Relaxed surfaces of CaHf3N4 (Cmmm)

Miller indices refer to the conventional cell with roughly a = 9.2 Å, b = 6.5 Å, c = 3.2 Å. A slab's termination, or an adsorbate's site, needn't be the most stable one. Unless it was free, the lattice is the bulk crystal's, which may come from another functional.

A (100) slab with CaHfN2 beyond the crystal's formula (Ca3Hf7N10), relaxed in r2SCAN:
20
Lattice="3.2291 0 0 0 6.5331 0 0 0 24.1894" pbc="T T F"
Ca 0 0 7.35
N 1.615 1.791 7.611
N 1.615 4.742 7.611
Hf 0 3.267 7.682
N 0 3.267 9.725
N 0 0 9.79
Hf 1.615 1.547 9.851
Hf 1.615 4.986 9.851
Hf 0 0 12.095
N 1.615 1.533 12.095
Ca 0 3.267 12.095
N 1.615 5 12.095
Hf 1.615 1.547 14.339
Hf 1.615 4.986 14.339
N 0 0 14.399
N 0 3.267 14.464
Hf 0 3.267 16.507
N 1.615 1.791 16.578
N 1.615 4.742 16.578
Ca 0 0 16.84
